Relaxed structures: Pm-3m FeNi3(110) on R-3m B6O(01-12)

3 cells of FeNi3(110) on 2 of B6O(01-12), with [1-10] along [01-1-1]; the film is strained by +3.5% and +2.2% in the plane and −3.1% along its normal. The learned potential PET-MAD placed the film on the substrate, for up to three pairs of terminations. DFT then relaxed up to 6 Å on each side of the interface, with the rest of the substrate held and the rest of the film rigid, and the same atoms of each slab alone.

The interface (120 B, 15 Fe, 45 Ni and 20 O atoms), relaxed in r2SCAN+rVV10:
200
Lattice="5.1304 0 0 0 10.7454 0 0 0 43.2" pbc="T T F"
B 0.871 2.69 6.81
B 0.871 8.063 6.81
B 2.248 1.88 7.072
B 2.247 3.498 7.077
B 2.248 7.252 7.072
B 2.247 8.871 7.077
O 0.12 0.002 7.383
O 0.12 5.375 7.383
B 0.741 1.202 7.737
B 0.742 4.173 7.737
B 0.741 6.574 7.737
B 0.742 9.546 7.737
B 3.31 2.689 8.172
B 4.955 2.688 8.204
B 3.31 8.062 8.172
B 4.955 8.061 8.204
B 2.32 1.252 8.672
B 2.316 4.124 8.676
B 2.32 6.624 8.672
B 2.316 9.496 8.676
O 2.938 0 9.128
O 2.938 5.373 9.128
B 0.782 1.811 9.438
B 0.781 3.564 9.44
B 0.782 7.183 9.438
B 0.781 8.937 9.44
B 2.293 2.687 9.688
B 2.293 8.06 9.688
B 3.664 0.001 10.42
B 3.664 5.373 10.42
B 0.052 0.896 10.65
B 0.05 4.478 10.652
B 0.052 6.269 10.65
B 0.05 9.851 10.652
O 2.999 2.687 11.003
O 2.999 8.059 11.003
B 3.636 1.412 11.443
B 3.636 3.961 11.443
B 3.636 6.784 11.443
B 3.636 9.334 11.443
B 0.977 0 11.881
B 2.665 0 11.913
B 0.977 5.373 11.881
B 2.665 5.373 11.913
B 0.006 1.412 12.351
B 0.006 3.961 12.351
B 0.006 6.784 12.351
B 0.006 9.334 12.351
O 0.632 2.686 12.8
O 0.632 8.059 12.8
B 3.597 0.89 13.141
B 3.597 4.483 13.141
B 3.597 6.263 13.141
B 3.597 9.855 13.141
B 5.115 0 13.391
B 5.115 5.373 13.391
B 1.341 2.686 14.109
B 1.341 8.059 14.109
B 2.858 1.796 14.359
B 2.858 3.576 14.359
B 2.858 7.169 14.359
B 2.858 8.949 14.359
O 0.693 0 14.7
O 0.693 5.373 14.7
B 1.319 1.275 15.149
B 1.319 4.098 15.149
B 1.319 6.647 15.149
B 1.319 9.471 15.149
B 0.348 2.686 15.62
B 3.791 2.686 15.587
B 0.348 8.059 15.62
B 3.791 8.059 15.587
B 2.819 1.275 16.057
B 2.819 4.098 16.057
B 2.819 6.647 16.057
B 2.819 9.471 16.057
O 3.445 0 16.506
O 3.445 5.373 16.506
B 1.28 1.796 16.847
B 1.28 3.576 16.847
B 1.28 7.169 16.847
B 1.28 8.949 16.847
B 2.797 2.686 17.097
B 2.797 8.059 17.097
B 4.154 0 17.816
B 4.154 5.373 17.816
B 0.541 0.89 18.065
B 0.541 4.483 18.065
B 0.541 6.263 18.065
B 0.541 9.855 18.065
O 3.507 2.686 18.406
O 3.507 8.059 18.406
B 4.132 1.412 18.855
B 4.132 3.961 18.855
B 4.132 6.784 18.855
B 4.132 9.334 18.855
B 1.473 0 19.293
B 3.161 0 19.326
B 1.473 5.373 19.293
B 3.161 5.373 19.326
B 0.502 1.412 19.763
B 0.502 3.961 19.763
B 0.502 6.784 19.763
B 0.502 9.334 19.763
O 1.121 2.686 20.227
O 1.124 8.059 20.213
B 4.099 0.884 20.536
B 4.099 4.489 20.536
B 4.097 6.261 20.547
B 4.097 9.857 20.547
B 0.488 0 20.802
B 0.488 5.373 20.802
B 1.864 2.686 21.521
B 1.835 8.059 21.52
B 3.374 1.795 21.733
B 3.374 3.578 21.733
B 3.36 7.181 21.748
B 3.36 8.937 21.748
O 1.212 0.001 22.103
O 1.212 5.372 22.103
B 1.852 1.259 22.57
B 1.852 4.114 22.57
B 1.829 6.646 22.556
B 1.829 9.473 22.556
B 4.363 2.686 22.9
B 0.907 2.686 23.043
B 0.857 8.059 23.031
B 4.309 8.059 22.98
B 3.405 1.222 23.408
B 3.405 4.151 23.408
B 3.376 6.633 23.417
B 3.376 9.485 23.417
O 3.992 5.398 23.834
O 3.992 10.72 23.834
B 1.92 1.816 24.264
B 3.481 2.686 24.318
B 1.919 3.557 24.264
B 1.816 7.179 24.263
B 1.816 8.939 24.263
B 3.387 8.059 24.556
Ni 0.491 2.687 25.592
Ni 0.61 6.095 25.564
Ni 0.61 10.025 25.563
Fe 3.142 6.04 25.694
Fe 3.143 10.079 25.694
Fe 3.072 2.688 26.14
Ni 4.327 8.06 26.523
Ni 1.8 8.06 26.577
Ni 1.767 0.885 26.861
Ni 1.766 4.489 26.86
Ni 4.4 0.909 26.951
Ni 4.401 4.465 26.951
Ni 3.106 6.308 28.024
Fe 0.532 6.351 27.974
Fe 0.532 9.77 27.973
Ni 3.106 9.812 28.024
Fe 0.551 2.687 28.059
Ni 3.117 2.687 28.327
Ni 1.843 8.06 29.228
Ni 4.394 8.06 29.22
Ni 1.834 0.849 29.297
Ni 4.41 0.85 29.325
Ni 1.834 4.526 29.297
Ni 4.41 4.525 29.325
Ni 0.566 2.688 30.501
Ni 0.561 6.296 30.486
Fe 3.128 6.29 30.495
Ni 0.561 9.825 30.486
Fe 3.128 9.831 30.495
Fe 3.134 2.687 30.595
Ni 1.85 0.896 31.736
Ni 4.416 0.896 31.736
Ni 1.85 4.478 31.736
Ni 4.416 4.478 31.736
Ni 1.85 8.06 31.736
Ni 4.416 8.06 31.736
Fe 0.568 2.687 32.936
Ni 3.133 2.687 32.936
Fe 0.568 6.269 32.936
Ni 3.133 6.269 32.936
Fe 0.568 9.851 32.936
Ni 3.133 9.851 32.936
Ni 1.85 0.896 34.136
Ni 4.416 0.896 34.136
Ni 1.85 4.478 34.136
Ni 4.416 4.478 34.136
Ni 1.85 8.06 34.136
Ni 4.416 8.06 34.136
Ni 0.568 2.687 35.337
Fe 3.133 2.687 35.337
Ni 0.568 6.269 35.337
Fe 3.133 6.269 35.337
Ni 0.568 9.851 35.337
Fe 3.133 9.851 35.337
Ni 1.85 0.896 36.537
Ni 4.416 0.896 36.537
Ni 1.85 4.478 36.537
Ni 4.416 4.478 36.537
Ni 1.85 8.06 36.537
Ni 4.416 8.06 36.537

The strained slab of Pm-3m FeNi3(110) alone (15 Fe and 45 Ni atoms), relaxed in r2SCAN+rVV10:
60
Lattice="5.1304 0 0 0 10.7454 0 0 0 24" pbc="T T F"
Ni 0.623 2.688 6.645
Fe 3.188 2.688 6.621
Ni 0.623 6.27 6.645
Fe 3.188 6.27 6.621
Ni 0.623 9.852 6.645
Fe 3.188 9.851 6.622
Ni 1.917 0.897 7.668
Ni 4.459 0.897 7.668
Ni 1.917 4.479 7.668
Ni 4.459 4.479 7.668
Ni 1.917 8.061 7.668
Ni 4.459 8.061 7.668
Fe 0.623 2.688 8.944
Ni 3.188 2.688 8.944
Fe 0.623 6.269 8.944
Ni 3.188 6.27 8.944
Fe 0.623 9.851 8.944
Ni 3.188 9.851 8.944
Ni 1.905 0.897 10.157
Ni 4.471 0.897 10.157
Ni 1.905 4.479 10.157
Ni 4.471 4.479 10.157
Ni 1.905 8.06 10.157
Ni 4.471 8.06 10.157
Ni 0.623 2.688 11.374
Fe 3.188 2.688 11.376
Ni 0.623 6.27 11.374
Fe 3.188 6.27 11.376
Ni 0.623 9.851 11.374
Fe 3.188 9.851 11.376
Ni 1.905 0.897 12.6
Ni 4.471 0.897 12.6
Ni 1.905 4.479 12.6
Ni 4.471 4.479 12.6
Ni 1.905 8.06 12.6
Ni 4.471 8.06 12.6
Fe 0.623 2.688 13.8
Ni 3.188 2.688 13.8
Fe 0.623 6.27 13.8
Ni 3.188 6.27 13.8
Fe 0.623 9.851 13.8
Ni 3.188 9.851 13.8
Ni 1.905 0.897 15
Ni 4.471 0.897 15
Ni 1.905 4.479 15
Ni 4.471 4.479 15
Ni 1.905 8.06 15
Ni 4.471 8.06 15
Ni 0.623 2.688 16.2
Fe 3.188 2.688 16.2
Ni 0.623 6.27 16.2
Fe 3.188 6.27 16.2
Ni 0.623 9.851 16.2
Fe 3.188 9.851 16.2
Ni 1.905 0.897 17.401
Ni 4.471 0.897 17.401
Ni 1.905 4.479 17.401
Ni 4.471 4.479 17.401
Ni 1.905 8.06 17.401
Ni 4.471 8.06 17.401

The strained slab of Pm-3m FeNi3(110) alone (15 Fe and 45 Ni atoms), relaxed in r2SCAN+rVV10:
60
Lattice="5.1304 0 0 0 10.7454 0 0 0 24" pbc="T T F"
Ni 0.594 2.689 6.619
Ni 3.126 2.689 6.619
Ni 0.594 6.271 6.619
Ni 3.126 6.271 6.619
Ni 0.594 9.853 6.619
Ni 3.126 9.853 6.619
Fe 1.86 0.898 7.692
Ni 4.425 0.898 7.726
Fe 1.86 4.48 7.692
Ni 4.425 4.48 7.726
Fe 1.86 8.062 7.692
Ni 4.425 8.062 7.726
Ni 0.575 2.689 8.963
Ni 3.145 2.689 8.963
Ni 0.575 6.271 8.963
Ni 3.145 6.271 8.963
Ni 0.575 9.853 8.963
Ni 3.145 9.853 8.963
Ni 1.86 0.898 10.17
Fe 4.425 0.898 10.159
Ni 1.86 4.48 10.17
Fe 4.425 4.48 10.159
Ni 1.86 8.062 10.17
Fe 4.425 8.062 10.159
Ni 0.576 2.689 11.379
Ni 3.144 2.689 11.379
Ni 0.576 6.271 11.379
Ni 3.144 6.271 11.379
Ni 0.576 9.853 11.379
Ni 3.144 9.853 11.379
Fe 1.86 0.898 12.6
Ni 4.425 0.898 12.6
Fe 1.86 4.48 12.6
Ni 4.425 4.48 12.6
Fe 1.86 8.062 12.6
Ni 4.425 8.062 12.6
Ni 0.578 2.689 13.8
Ni 3.143 2.689 13.8
Ni 0.578 6.271 13.8
Ni 3.143 6.271 13.8
Ni 0.578 9.853 13.8
Ni 3.143 9.853 13.8
Ni 1.86 0.898 15
Fe 4.425 0.898 15
Ni 1.86 4.48 15
Fe 4.425 4.48 15
Ni 1.86 8.062 15
Fe 4.425 8.062 15
Ni 0.578 2.689 16.2
Ni 3.143 2.689 16.2
Ni 0.578 6.271 16.2
Ni 3.143 6.271 16.2
Ni 0.578 9.853 16.2
Ni 3.143 9.853 16.2
Fe 1.86 0.898 17.401
Ni 4.425 0.898 17.401
Fe 1.86 4.48 17.401
Ni 4.425 4.48 17.401
Fe 1.86 8.062 17.401
Ni 4.425 8.062 17.401
